Relaxed crystal structures

Ca2Fe2O5 (Ima2), relaxed in HSE06:
{"group": "Ima2", "cell": {"a": 14.657, "b": 5.614, "c": 5.423}, "sites": [["Ca", "8c", 0.1071, 0.0271, 0], ["Fe", "4a", 0, 0, 0.4867], ["Fe", "4b", 0.25, 0.5685, 0.0357], ["O", "4b", 0.25, 0.6249, 0.3839], ["O", "8c", 0.0152, 0.746, 0.2371], ["O", "8c", 0.1409, 0.0724, 0.4563]]}

TmFeO3 (Pnma), relaxed in HSE06:
{"group": "Pnma", "cell": {"a": 5.541, "b": 7.566, "c": 5.205}, "sites": [["Tm", "4c", 0.0712, 0.25, 0.4787], ["Fe", "4a", 0, 0, 0], ["O", "4c", 0.4536, 0.25, 0.6213], ["O", "8d", 0.1936, 0.5621, 0.691]]}

MnFe2O4 (Fd-3m), relaxed in HSE06:
{"group": "Fd-3m", "origin": 2, "cell": {"a": 8.509}, "sites": [["Mn", "8a", 0.125, 0.125, 0.125], ["Fe", "16d", 0.5, 0.5, 0.5], ["O", "32e", 0.2615, 0.2615, 0.2615]]}

FeB2O4 (C2/c), relaxed in HSE06:
{"group": "C2/c", "cell": {"a": 9.551, "b": 5.606, "c": 4.441, "beta": 108.93}, "sites": [["Fe", "4e", 0, 0.1565, 0.25], ["B", "8f", 0.1882, 0.3921, 0.8777], ["O", "8f", 0.1403, 0.4148, 0.5357], ["O", "8f", 0.1474, 0.1524, 0.9764]]}

Ca4Fe9O17 (C2), relaxed in HSE06:
{"group": "C2", "cell": {"a": 10.401, "b": 6.006, "c": 11.376, "beta": 98.97}, "sites": [["Ca", "4c", 0.0429, 0.0003, 0.7554], ["Ca", "4c", 0.208, 0.5, 0.7505], ["Fe", "2a", 0, 0.2461, 0], ["Fe", "2a", 0, 0.7525, 0], ["Fe", "2b", 0, 0.6638, 0.5], ["Fe", "4c", 0.1271, 0.4996, 0.2709], ["Fe", "4c", 0.1678, 0.1674, 0.5002], ["Fe", "4c", 0.2491, 0.0042, 0.9905], ["O", "2b", 0, 0.9977, 0.5], ["O", "4c", 0.0074, 0.6538, 0.6725], ["O", "4c", 0.0963, 0.5013, 0.1032], ["O", "4c", 0.0971, 0.9949, 0.0975], ["O", "4c", 0.1344, 0.2092, 0.3295], ["O", "4c", 0.1429, 0.2574, 0.902], ["O", "4c", 0.1505, 0.7502, 0.9039], ["O", "4c", 0.1685, 0.5007, 0.5217], ["O", "4c", 0.2153, 0.1389, 0.6712]]}

Bi2Fe4O9 (Pbam), relaxed in HSE06:
{"group": "Pbam", "cell": {"a": 8.056, "b": 8.455, "c": 6.024}, "sites": [["Bi", "4g", 0.1843, 0.3218, 0], ["Fe", "4e", 0, 0, 0.2601], ["Fe", "4h", 0.1474, 0.6617, 0.5], ["O", "2d", 0, 0.5, 0.5], ["O", "4g", 0.1494, 0.068, 0], ["O", "4h", 0.1357, 0.09, 0.5], ["O", "8i", 0.1288, 0.7924, 0.2427]]}

FeGeO3 (C2/c), relaxed in HSE06:
{"group": "C2/c", "cell": {"a": 9.845, "b": 9.192, "c": 5.214, "beta": 102.36}, "sites": [["Fe", "4e", 0, 0.0923, 0.25], ["Fe", "4e", 0, 0.7327, 0.25], ["Ge", "8f", 0.1994, 0.4083, 0.2818], ["O", "8f", 0.1151, 0.2604, 0.1183], ["O", "8f", 0.1195, 0.0897, 0.6416], ["O", "8f", 0.1426, 0.4355, 0.5819]]}

FeTiO3 (R3c), relaxed in HSE06:
{"group": "R3c", "cell": {"a": 5.112, "c": 13.806}, "sites": [["Fe", "6a", 0, 0, 0], ["Ti", "6a", 0, 0, 0.213], ["O", "18b", 0.0463, 0.3412, 0.2751]]}

NaFeO2 (P41212), relaxed in HSE06:
{"group": "P4_12_12", "cell": {"a": 5.603, "c": 7.121}, "sites": [["Na", "4a", 0.1952, 0.1952, 0], ["Fe", "4a", 0.8131, 0.8131, 0], ["O", "8b", 0.1415, 0.7775, 0.9621]]}
